Relaxed structures: Pt3AuSn8

Hydrostatic pressure was applied to Pt3AuSn8. The atoms and the lattice relaxed at each pressure.

Pt3AuSn8 (R-3), at 1.5 GPa, relaxed in r2SCAN (VASP):
{"group": "R-3", "cell": {"a": 9.286, "c": 11.348}, "sites": [["Au", "3b", 0, 0, 0.5], ["Pt", "9d", 0, 0.5, 0.5], ["Sn", "6c", 0, 0, 0.1307], ["Sn", "18f", 0.0061, 0.2618, 0.6269]]}

Pt3AuSn8 (R-3), at 1.5 GPa, relaxed in PBEsol (VASP):
{"group": "R-3", "cell": {"a": 9.214, "c": 11.288}, "sites": [["Au", "3b", 0, 0, 0.5], ["Pt", "9d", 0, 0.5, 0.5], ["Sn", "6c", 0, 0, 0.1315], ["Sn", "18f", 0.0075, 0.2614, 0.6263]]}

Pt3AuSn8 (R-3), at 3 GPa, relaxed in r2SCAN (VASP):
{"group": "R-3", "cell": {"a": 9.241, "c": 11.297}, "sites": [["Au", "3b", 0, 0, 0.5], ["Pt", "9d", 0, 0.5, 0.5], ["Sn", "6c", 0, 0, 0.1308], ["Sn", "18f", 0.0062, 0.2613, 0.6267]]}

Pt3AuSn8 (R-3), at 3 GPa, relaxed in PBEsol (VASP):
{"group": "R-3", "cell": {"a": 9.17, "c": 11.234}, "sites": [["Au", "3b", 0, 0, 0.5], ["Pt", "9d", 0, 0.5, 0.5], ["Sn", "6c", 0, 0, 0.1316], ["Sn", "18f", 0.0075, 0.261, 0.6261]]}

Pt3AuSn8 (R-3), at 4.5 GPa, relaxed in r2SCAN (VASP):
{"group": "R-3", "cell": {"a": 9.193, "c": 11.258}, "sites": [["Au", "3b", 0, 0, 0.5], ["Pt", "9d", 0, 0.5, 0.5], ["Sn", "6c", 0, 0, 0.1308], ["Sn", "18f", 0.0063, 0.2609, 0.6266]]}

Pt3AuSn8 (R-3), at 4.5 GPa, relaxed in PBEsol (VASP):
{"group": "R-3", "cell": {"a": 9.128, "c": 11.189}, "sites": [["Au", "3b", 0, 0, 0.5], ["Pt", "9d", 0, 0.5, 0.5], ["Sn", "6c", 0, 0, 0.1315], ["Sn", "18f", 0.0075, 0.2606, 0.626]]}

Pt3AuSn8 (R-3), at 6 GPa, relaxed in r2SCAN (VASP):
{"group": "R-3", "cell": {"a": 9.156, "c": 11.205}, "sites": [["Au", "3b", 0, 0, 0.5], ["Pt", "9d", 0, 0.5, 0.5], ["Sn", "6c", 0, 0, 0.1307], ["Sn", "18f", 0.0063, 0.2605, 0.6264]]}

Pt3AuSn8 (R-3), at 6 GPa, relaxed in PBEsol (VASP):
{"group": "R-3", "cell": {"a": 9.09, "c": 11.145}, "sites": [["Au", "3b", 0, 0, 0.5], ["Pt", "9d", 0, 0.5, 0.5], ["Sn", "6c", 0, 0, 0.1315], ["Sn", "18f", 0.0074, 0.2603, 0.6259]]}
